Relaxed crystal structures

TaPt6Al (P4/mmm), relaxed in r2SCAN:
{"group": "P4/mmm", "cell": {"a": 3.941, "c": 7.836}, "sites": [["Ta", "1a", 0, 0, 0], ["Pt", "1c", 0.5, 0.5, 0], ["Pt", "1d", 0.5, 0.5, 0.5], ["Pt", "4i", 0, 0.5, 0.2481], ["Al", "1b", 0, 0, 0.5]]}
